Relaxed structures: Pm-3m Ni3Si(110) on Fm-3m HgPo(110)

3 cells of Ni3Si(110) on 2 of HgPo(110), with [1-11] along [001]; the film is strained by +3.9% and +3.9% in the plane and −2.0% along its normal. The learned potential PET-MAD placed the film on the substrate, for up to three pairs of terminations. DFT then relaxed up to 6 Å on each side of the interface, with the rest of the substrate held and the rest of the film rigid, and the same atoms of each slab alone.

The interface (12 Hg, 45 Ni, 12 Po and 15 Si atoms), relaxed in r2SCAN+rVV10:
84
Lattice="0 6.2223 0 -8.7996 0 0 0 0 38.4" pbc="T T F"
Po -6.625 0.005 7.41
Po -2.226 0.005 7.41
Hg -6.624 3.121 7.47
Hg -2.224 3.121 7.47
Hg -4.416 0.002 9.497
Hg -0.016 0.002 9.497
Po -4.416 3.113 9.734
Po -0.016 3.113 9.734
Po -6.589 0 11.808
Po -2.189 0 11.808
Hg -6.613 3.112 11.819
Hg -2.213 3.112 11.819
Hg -4.426 0.007 13.88
Hg -0.046 0.004 13.913
Po -4.486 3.127 14.001
Po -0.129 3.119 14.004
Hg -6.752 3.068 16.014
Hg -2.333 3.079 16.111
Po -6.904 6.221 16.228
Po -2.59 0.01 16.282
Hg -8.628 0.213 18.455
Po -5.514 3.38 18.787
Po -1.007 3.425 18.923
Hg -3.799 6.13 18.894
Ni -6.002 5.561 20.446
Ni -1.519 5.671 20.384
Ni -7.552 3.611 20.457
Ni -3.168 3.653 20.454
Ni -0.294 1.547 20.574
Ni -4.664 1.672 20.555
Si -2.443 1.597 21.596
Si -8.172 5.717 21.573
Ni -3.779 5.812 21.623
Ni -6.827 1.509 21.685
Si -5.31 3.666 21.725
Ni -0.928 3.665 21.727
Ni -7.478 3.675 22.826
Ni -3.137 3.696 22.838
Ni -5.993 5.73 22.835
Ni -1.599 5.797 22.785
Ni -4.593 1.597 22.898
Ni -0.172 1.631 22.898
Si -6.778 1.604 24.019
Ni -2.377 1.611 24.021
Si -0.909 3.692 24.037
Ni -8.222 5.76 24.001
Si -3.818 5.751 23.996
Ni -5.309 3.672 24.068
Ni -7.52 3.679 25.221
Ni -3.096 3.683 25.226
Ni -1.641 5.748 25.197
Ni -6.037 5.763 25.224
Ni -4.561 1.607 25.254
Ni -0.179 1.586 25.252
Ni -6.769 1.608 26.408
Si -2.369 1.608 26.408
Si -5.303 3.682 26.408
Ni -0.903 3.682 26.408
Si -8.236 5.756 26.408
Ni -3.836 5.756 26.408
Ni -4.575 1.6 27.618
Ni -0.163 1.617 27.619
Ni -7.509 3.674 27.618
Ni -3.096 3.691 27.619
Ni -1.642 5.748 27.618
Ni -6.03 5.765 27.619
Ni -2.37 1.609 28.725
Ni -5.303 3.683 28.725
Ni -8.237 5.757 28.725
Si -6.766 1.611 28.772
Si -0.9 3.685 28.772
Si -3.833 5.759 28.772
Ni -4.552 1.635 30.065
Ni -0.191 1.581 30.066
Ni -7.485 3.709 30.065
Ni -3.124 3.655 30.066
Ni -6.058 5.729 30.066
Ni -1.619 5.784 30.065
Ni -6.77 1.609 31.022
Si -2.37 1.609 30.989
Si -5.304 3.683 30.989
Ni -0.904 3.683 31.022
Si -8.237 5.757 30.989
Ni -3.837 5.758 31.022

The slab of Fm-3m HgPo(110) alone (12 Hg and 12 Po atoms), relaxed in r2SCAN+rVV10:
24
Lattice="0 6.2223 0 -8.7996 0 0 0 0 25.6" pbc="T T F"
Po -6.625 0.005 7.282
Po -2.226 0.005 7.282
Hg -6.624 3.121 7.341
Hg -2.224 3.121 7.341
Hg -4.416 0.002 9.369
Hg -0.016 0.002 9.369
Po -4.416 3.113 9.606
Po -0.016 3.113 9.606
Po -6.589 0 11.68
Po -2.189 0 11.68
Hg -6.613 3.112 11.691
Hg -2.213 3.112 11.691
Hg -4.529 6.218 13.787
Hg -0.131 6.218 13.789
Po -8.505 3.108 13.978
Po -4.105 3.107 13.979
Po -6.818 6.221 15.872
Po -2.42 6.221 15.874
Hg -6.894 3.11 16.434
Hg -2.496 3.11 16.437
Hg -4.643 0.002 18.12
Hg -0.24 -0.001 18.117
Po -4.81 3.112 18.411
Po -0.408 3.11 18.409

The strained slab of Pm-3m Ni3Si(110) alone (45 Ni and 15 Si atoms), relaxed in r2SCAN+rVV10:
60
Lattice="0 6.2223 0 -8.7996 0 0 0 0 24" pbc="T T F"
Ni -4.558 1.638 6.781
Ni -0.199 1.578 6.78
Ni -7.491 3.712 6.781
Ni -3.132 3.652 6.78
Ni -6.065 5.726 6.78
Ni -1.624 5.786 6.781
Si -2.379 1.607 7.768
Si -5.312 3.682 7.768
Si -8.245 5.756 7.768
Ni -6.779 1.607 7.877
Ni -0.913 3.681 7.877
Ni -3.846 5.755 7.877
Ni -4.583 1.6 9.07
Ni -0.177 1.612 9.07
Ni -7.516 3.674 9.07
Ni -3.11 3.686 9.07
Ni -1.65 5.748 9.07
Ni -6.043 5.76 9.07
Si -6.779 1.606 10.23
Ni -2.38 1.605 10.211
Ni -5.313 3.68 10.211
Si -0.913 3.68 10.23
Ni -8.246 5.754 10.211
Si -3.846 5.754 10.23
Ni -4.581 1.605 11.433
Ni -0.181 1.605 11.434
Ni -7.514 3.679 11.433
Ni -3.114 3.679 11.434
Ni -6.047 5.753 11.434
Ni -1.647 5.753 11.433
Ni -6.78 1.605 12.608
Si -2.381 1.605 12.608
Si -5.314 3.679 12.608
Ni -0.914 3.679 12.608
Si -8.247 5.753 12.608
Ni -3.847 5.753 12.608
Ni -4.587 1.597 13.818
Ni -0.174 1.614 13.819
Ni -7.52 3.671 13.818
Ni -3.108 3.688 13.819
Ni -1.653 5.745 13.818
Ni -6.041 5.763 13.819
Ni -2.381 1.606 14.925
Ni -5.314 3.68 14.925
Ni -8.248 5.755 14.925
Si -6.777 1.608 14.972
Si -0.911 3.682 14.972
Si -3.844 5.756 14.972
Ni -4.563 1.633 16.265
Ni -0.202 1.578 16.266
Ni -7.496 3.707 16.265
Ni -3.135 3.652 16.266
Ni -6.069 5.726 16.266
Ni -1.63 5.781 16.265
Ni -6.781 1.607 17.222
Si -2.382 1.606 17.189
Si -5.315 3.68 17.189
Ni -0.915 3.681 17.222
Si -8.248 5.755 17.189
Ni -3.848 5.755 17.222

The interface (12 Hg, 45 Ni, 12 Po and 15 Si atoms), relaxed in r2SCAN+rVV10:
84
Lattice="0 6.2223 0 -8.7996 0 0 0 0 38.4" pbc="T T F"
Po -6.625 0.005 7.105
Po -2.226 0.005 7.105
Hg -6.624 3.121 7.165
Hg -2.224 3.121 7.165
Hg -4.416 0.002 9.192
Hg -0.016 0.002 9.192
Po -4.416 3.113 9.43
Po -0.016 3.113 9.43
Po -6.589 0 11.503
Po -2.189 0 11.503
Hg -6.613 3.112 11.514
Hg -2.213 3.112 11.514
Hg -8.799 0.047 13.586
Hg -4.399 6.147 13.575
Po -4.332 3.051 13.747
Po -0.021 3.154 13.759
Hg -6.503 2.959 15.671
Hg -2.176 3.477 15.935
Po -6.532 5.989 15.885
Po -2.197 0.358 16.171
Hg -0.169 5.525 17.948
Hg -4.537 0.466 18.001
Po -7.673 2.268 18.317
Po -3.684 3.854 19.05
Ni -5.475 1.983 19.821
Ni -2.388 6.111 19.768
Ni -8.271 4.127 19.912
Ni -4.903 5.676 20.735
Ni -1.829 3.725 20.844
Ni -7.819 1.63 20.904
Si -3.537 1.406 21
Si -6.395 3.673 21.029
Si -0.498 5.813 20.99
Ni -4.197 3.529 21.849
Ni -1.349 1.508 21.877
Ni -7.165 5.647 21.913
Ni -5.668 1.44 22.115
Ni -2.761 5.633 22.096
Ni -8.625 3.576 22.157
Si -1.985 3.608 23.23
Si -4.918 5.679 23.203
Si -7.861 1.539 23.25
Ni -3.423 1.581 23.28
Ni -6.345 3.628 23.28
Ni -0.498 5.714 23.279
Ni -1.213 1.583 24.407
Ni -4.147 3.661 24.39
Ni -7.08 5.725 24.413
Ni -2.697 5.713 24.435
Ni -5.625 1.562 24.451
Ni -8.551 3.646 24.467
Ni -7.833 1.552 25.635
Si -3.433 1.552 25.635
Si -6.367 3.627 25.635
Ni -1.967 3.627 25.635
Ni -4.9 5.701 25.635
Si -0.5 5.701 25.635
Ni -5.603 1.595 26.774
Ni -8.537 3.67 26.774
Ni -2.67 5.744 26.774
Ni -1.198 1.602 26.893
Ni -4.131 3.676 26.893
Ni -7.064 5.75 26.893
Si -7.846 1.532 28.016
Ni -3.431 1.558 27.992
Ni -6.364 3.632 27.992
Si -1.979 3.607 28.016
Si -4.913 5.681 28.016
Ni -0.497 5.707 27.992
Ni -5.711 1.443 29.1
Ni -8.644 3.517 29.1
Ni -2.778 5.591 29.1
Ni -1.308 1.448 29.379
Ni -4.241 3.522 29.379
Ni -7.174 5.597 29.379
Ni -7.819 1.575 30.34
Si -3.429 1.557 30.308
Si -6.363 3.631 30.308
Ni -1.952 3.649 30.34
Ni -4.885 5.723 30.34
Si -0.496 5.705 30.308
Ni -5.379 1.914 31.317
Ni -8.312 3.988 31.317
Ni -2.446 6.062 31.317

The strained slab of Pm-3m Ni3Si(110) alone (45 Ni and 15 Si atoms), relaxed in r2SCAN+rVV10:
60
Lattice="0 6.2223 0 -8.7996 0 0 0 0 25.6" pbc="T T F"
Ni -5.377 1.918 7.126
Ni -8.31 3.992 7.126
Ni -2.443 6.066 7.126
Ni -7.803 1.598 8.106
Si -3.397 1.606 8.128
Si -6.33 3.68 8.128
Ni -1.937 3.672 8.106
Ni -4.87 5.746 8.106
Si -0.464 5.755 8.128
Ni -1.281 1.488 9.092
Ni -4.214 3.562 9.093
Ni -7.148 5.636 9.093
Ni -5.691 1.472 9.324
Ni -8.624 3.546 9.324
Ni -2.758 5.62 9.324
Si -7.84 1.543 10.442
Si -1.974 3.617 10.442
Si -4.907 5.691 10.442
Ni -3.422 1.569 10.451
Ni -6.356 3.643 10.451
Ni -0.489 5.717 10.451
Ni -5.622 1.572 11.645
Ni -1.212 1.583 11.604
Ni -8.555 3.646 11.645
Ni -4.145 3.657 11.604
Ni -7.078 5.731 11.604
Ni -2.689 5.72 11.645
Ni -7.831 1.559 12.826
Si -3.431 1.559 12.826
Si -6.364 3.633 12.826
Ni -1.964 3.633 12.826
Ni -4.897 5.707 12.826
Si -0.497 5.707 12.826
Ni -5.601 1.602 13.966
Ni -8.534 3.676 13.966
Ni -2.667 5.75 13.966
Ni -1.195 1.609 14.085
Ni -4.128 3.683 14.085
Ni -7.062 5.757 14.085
Si -7.843 1.539 15.208
Ni -3.428 1.565 15.184
Ni -6.361 3.639 15.184
Si -1.977 3.613 15.208
Si -4.91 5.687 15.208
Ni -0.495 5.713 15.184
Ni -5.708 1.45 16.291
Ni -8.642 3.524 16.291
Ni -2.775 5.598 16.291
Ni -1.305 1.455 16.57
Ni -4.238 3.529 16.57
Ni -7.171 5.603 16.57
Ni -7.816 1.582 17.531
Si -3.427 1.564 17.499
Si -6.36 3.638 17.499
Ni -1.949 3.656 17.531
Ni -4.883 5.73 17.531
Si -0.493 5.712 17.499
Ni -5.377 1.921 18.509
Ni -8.31 3.995 18.509
Ni -2.443 6.069 18.509

The interface (12 Hg, 45 Ni, 12 Po and 15 Si atoms), relaxed in r2SCAN+rVV10:
84
Lattice="0 6.2223 0 -8.7996 0 0 0 0 38.4" pbc="T T F"
Po -6.625 0.005 7.358
Po -2.226 0.005 7.358
Hg -6.624 3.121 7.418
Hg -2.224 3.121 7.418
Hg -4.416 0.002 9.445
Hg -0.016 0.002 9.445
Po -4.416 3.113 9.683
Po -0.016 3.113 9.683
Po -6.589 0 11.756
Po -2.189 0 11.756
Hg -6.613 3.112 11.767
Hg -2.213 3.112 11.767
Hg -4.433 0.028 13.827
Hg -8.788 6.186 13.836
Po -4.472 3.147 13.937
Po -0.133 3.081 13.982
Hg -6.713 2.989 15.963
Po -6.747 6.12 16.104
Po -2.463 0.074 16.195
Hg -2.356 3.16 16.182
Hg -8.622 0.987 18.064
Po -5.285 3.263 18.7
Hg -3.485 0.208 18.825
Po -0.441 4.128 18.833
Ni -7.225 3.88 20.374
Ni -4.782 1.507 20.53
Si -0.369 1.297 20.561
Ni -1.759 5.551 20.582
Si -3.149 3.593 20.672
Si -6.121 5.842 20.672
Ni -0.798 3.424 21.408
Ni -7.018 1.605 21.527
Ni -2.472 1.542 21.558
Ni -3.956 5.691 21.601
Ni -5.297 3.597 21.68
Ni -8.316 5.653 21.651
Si -7.559 3.612 22.824
Si -4.623 1.549 22.871
Ni -0.276 1.507 22.886
Ni -3.081 3.67 22.888
Ni -6.122 5.671 22.906
Si -1.686 5.722 22.885
Ni -6.814 1.573 23.976
Ni -2.452 1.561 24.02
Ni -5.32 3.621 24.043
Ni -0.908 3.644 23.95
Ni -3.902 5.709 24.014
Ni -8.285 5.713 24.054
Ni -4.639 1.534 25.22
Si -0.227 1.554 25.247
Ni -7.551 3.62 25.2
Ni -1.706 5.68 25.214
Si -3.158 3.61 25.268
Si -6.097 5.696 25.273
Ni -6.831 1.539 26.41
Ni -2.432 1.539 26.41
Ni -5.365 3.613 26.41
Ni -0.965 3.613 26.41
Ni -8.298 5.687 26.41
Ni -3.898 5.687 26.41
Si -4.629 1.539 27.605
Ni -0.232 1.539 27.614
Si -7.562 3.613 27.605
Ni -3.165 3.613 27.614
Ni -6.098 5.688 27.614
Si -1.696 5.687 27.605
Ni -6.829 1.543 28.767
Ni -2.434 1.535 28.764
Ni -5.367 3.609 28.764
Ni -0.962 3.617 28.767
Ni -8.3 5.683 28.764
Ni -3.895 5.691 28.767
Ni -4.629 1.541 29.953
Ni -7.562 3.615 29.953
Ni -1.696 5.689 29.953
Si -0.227 1.541 30.077
Si -3.161 3.615 30.077
Si -6.094 5.689 30.077
Ni -6.856 1.5 31.064
Ni -2.396 1.585 31.062
Ni -0.989 3.575 31.064
Ni -5.33 3.659 31.062
Ni -3.922 5.649 31.064
Ni -8.263 5.733 31.062

The strained slab of Pm-3m Ni3Si(110) alone (45 Ni and 15 Si atoms), relaxed in r2SCAN+rVV10:
60
Lattice="0 6.2223 0 -8.7996 0 0 0 0 24" pbc="T T F"
Ni -4.637 1.548 6.752
Si -0.237 1.548 6.821
Ni -7.57 3.622 6.752
Si -3.17 3.622 6.821
Si -6.103 5.696 6.821
Ni -1.704 5.696 6.752
Ni -6.856 1.522 7.726
Ni -2.419 1.573 7.727
Ni -5.352 3.647 7.727
Ni -0.989 3.596 7.726
Ni -8.286 5.721 7.727
Ni -3.922 5.671 7.726
Si -4.635 1.549 9.014
Si -7.568 3.623 9.014
Si -1.702 5.697 9.014
Ni -0.237 1.548 9.076
Ni -3.17 3.622 9.076
Ni -6.104 5.696 9.076
Ni -2.444 1.538 10.174
Ni -6.829 1.558 10.173
Ni -5.378 3.612 10.174
Ni -0.962 3.632 10.173
Ni -8.311 5.686 10.174
Ni -3.896 5.706 10.173
Ni -4.637 1.547 11.382
Si -0.236 1.548 11.423
Ni -7.571 3.621 11.382
Si -3.169 3.622 11.423
Si -6.102 5.696 11.423
Ni -1.704 5.695 11.382
Ni -6.837 1.547 12.571
Ni -2.438 1.547 12.571
Ni -5.371 3.621 12.571
Ni -0.971 3.621 12.571
Ni -8.304 5.695 12.571
Ni -3.904 5.695 12.571
Si -4.635 1.547 13.765
Ni -0.238 1.547 13.774
Si -7.568 3.621 13.765
Ni -3.171 3.621 13.774
Ni -6.104 5.696 13.774
Si -1.702 5.695 13.765
Ni -2.44 1.543 14.925
Ni -6.834 1.551 14.927
Ni -5.373 3.617 14.925
Ni -0.968 3.625 14.927
Ni -8.306 5.691 14.925
Ni -3.901 5.699 14.927
Ni -4.635 1.549 16.113
Ni -7.568 3.623 16.113
Ni -1.702 5.697 16.113
Si -0.233 1.549 16.237
Si -3.166 3.623 16.237
Si -6.1 5.697 16.237
Ni -6.862 1.508 17.224
Ni -2.402 1.593 17.222
Ni -0.995 3.583 17.224
Ni -5.335 3.667 17.222
Ni -8.269 5.741 17.222
Ni -3.928 5.657 17.224
